Relaxed structures from a DFT study of C on O's site in ZnO (P63mc)

They can include metastable forms, forms that only their symmetry keeps from distorting, and reference structures, such as a clean host or a free molecule. Many lattices were held, and may come from another functional. Learned potentials proposed many of the starting structures, and made any amorphous part.

A supercell with the defect (1 C, 69 O and 70 Zn atoms, net moment 2 μB), relaxed in HSE06:
140
Lattice="0 11.2078 -5.2115 8.0885 -8.4059 -5.2115 -8.0885 -8.4059 -5.2115" pbc="T T T"
O 0.006 -3.739 -13.672
O -0.005 -9.348 -13.63
Zn 0.006 -7.469 -13.036
Zn -1.605 -4.677 -13.03
Zn 1.619 -4.673 -13.036
Zn -3.208 -1.898 -13.02
Zn 0.005 -1.874 -13.034
Zn 3.234 -1.874 -13.035
O 0 -7.472 -11.053
O 3.234 -7.471 -11.054
O 1.619 -4.672 -11.057
O 0.002 -1.873 -11.054
O 3.236 -1.871 -11.055
O -1.614 0.932 -11.054
O 1.62 0.939 -11.056
O 4.854 0.935 -11.056
O -0.003 -13.067 -11.046
O -1.638 -10.266 -11.03
O 1.616 -10.271 -11.033
O -3.242 -7.48 -11.043
O -1.612 -4.676 -11.05
O -3.225 -1.872 -11.043
O -4.829 0.907 -10.984
Zn -6.465 1.875 -10.454
Zn 0.006 -14.945 -10.442
Zn -1.625 -12.14 -10.419
Zn 1.618 -12.141 -10.417
Zn -0.009 -9.338 -10.422
Zn -1.62 -6.545 -10.425
Zn 1.617 -6.539 -10.427
Zn -3.223 -3.737 -10.417
Zn 0.003 -3.739 -10.424
Zn 3.232 -3.737 -10.423
Zn -4.845 -0.965 -10.389
Zn -1.611 -0.932 -10.423
Zn 1.619 -0.933 -10.438
Zn 4.848 -0.93 -10.423
Zn -3.22 1.872 -10.411
Zn -0.002 1.876 -10.443
Zn 3.241 1.877 -10.443
Zn 6.46 1.874 -10.412
O -4.833 -6.487 -8.463
O 1.617 -0.927 -8.457
O -6.47 1.872 -8.462
O -0.016 1.877 -8.467
O 3.251 1.877 -8.467
O -4.858 4.668 -8.462
O -1.632 4.658 -8.454
O 1.618 4.655 -8.451
O 4.87 4.653 -8.454
O -1.611 -12.147 -8.441
O 1.619 -12.14 -8.44
O -3.281 -9.376 -8.414
O -0.009 -9.341 -8.442
O 3.244 -9.34 -8.443
O -1.632 -6.55 -8.444
O 1.616 -6.539 -8.448
O 4.862 -6.547 -8.446
O -6.472 -3.724 -8.445
O -3.221 -3.722 -8.439
O 0 -3.739 -8.445
O 3.233 -3.736 -8.445
O 6.453 -3.716 -8.441
O -4.848 -0.944 -8.415
O -1.61 -0.931 -8.444
O 4.843 -0.93 -8.444
O -3.232 1.865 -8.432
O 6.47 1.863 -8.434
Zn 1.618 0.958 -7.88
Zn -1.629 -10.278 -7.819
Zn 1.618 -10.269 -7.825
Zn 4.863 -10.276 -7.821
Zn -3.259 -7.491 -7.824
Zn -0.005 -7.47 -7.824
Zn 3.237 -7.469 -7.825
Zn -1.616 -4.68 -7.819
Zn 1.617 -4.672 -7.816
Zn 4.85 -4.676 -7.82
Zn -4.844 -4.635 -7.813
Zn -6.472 -1.865 -7.798
Zn -3.218 -1.861 -7.798
Zn 0.005 -1.869 -7.828
Zn 3.227 -1.867 -7.824
Zn 6.452 -1.856 -7.798
Zn -4.857 0.936 -7.826
Zn -1.614 0.933 -7.813
Zn 4.849 0.934 -7.812
Zn -3.246 3.732 -7.819
Zn -0.007 3.739 -7.828
Zn 3.243 3.739 -7.828
Zn -1.639 6.512 -7.812
Zn 1.621 6.516 -7.814
Zn -4.879 -10.378 -7.741
O -6.473 -7.467 -5.902
O 1.615 1.017 -5.915
O -3.238 -7.474 -5.844
O -0.001 -7.462 -5.847
O 3.237 -7.462 -5.847
O 6.473 -7.473 -5.845
O -4.852 -4.663 -5.836
O -1.612 -4.663 -5.841
O 1.618 -4.664 -5.839
O 4.846 -4.661 -5.841
O -3.219 -1.862 -5.819
O 0.022 -1.853 -5.847
O 3.204 -1.849 -5.842
O -1.614 0.928 -5.832
O -3.24 3.734 -5.839
O -0.01 3.763 -5.85
O 3.244 3.759 -5.849
O -1.625 6.54 -5.834
O 1.619 6.541 -5.833
O -0.016 9.32 -5.785
Zn 1.608 -0.829 -5.263
Zn -4.861 -6.541 -5.233
Zn -1.622 -6.534 -5.221
Zn 1.618 -6.533 -5.218
Zn 4.856 -6.531 -5.221
Zn -3.23 -3.736 -5.209
Zn 0.007 -3.722 -5.213
Zn 3.228 -3.72 -5.208
Zn -4.847 -0.931 -5.213
Zn -1.593 -0.936 -5.189
Zn 4.823 -0.939 -5.184
Zn -3.235 1.864 -5.215
Zn -0.009 1.896 -5.232
Zn 3.24 1.892 -5.231
Zn -1.63 4.674 -5.207
Zn 1.617 4.67 -5.214
Zn -0.003 7.447 -5.181
O -0.032 1.93 -3.253
O -0.016 -3.79 -3.234
O 3.26 -3.802 -3.232
O -3.238 -3.738 -3.231
O -1.571 -0.964 -3.206
C 1.632 -0.934 -3.221
Zn 1.607 1.011 -2.699
Zn -1.6 0.922 -2.613
Zn -0.014 3.778 -2.601
Zn 0.012 -1.965 -2.535
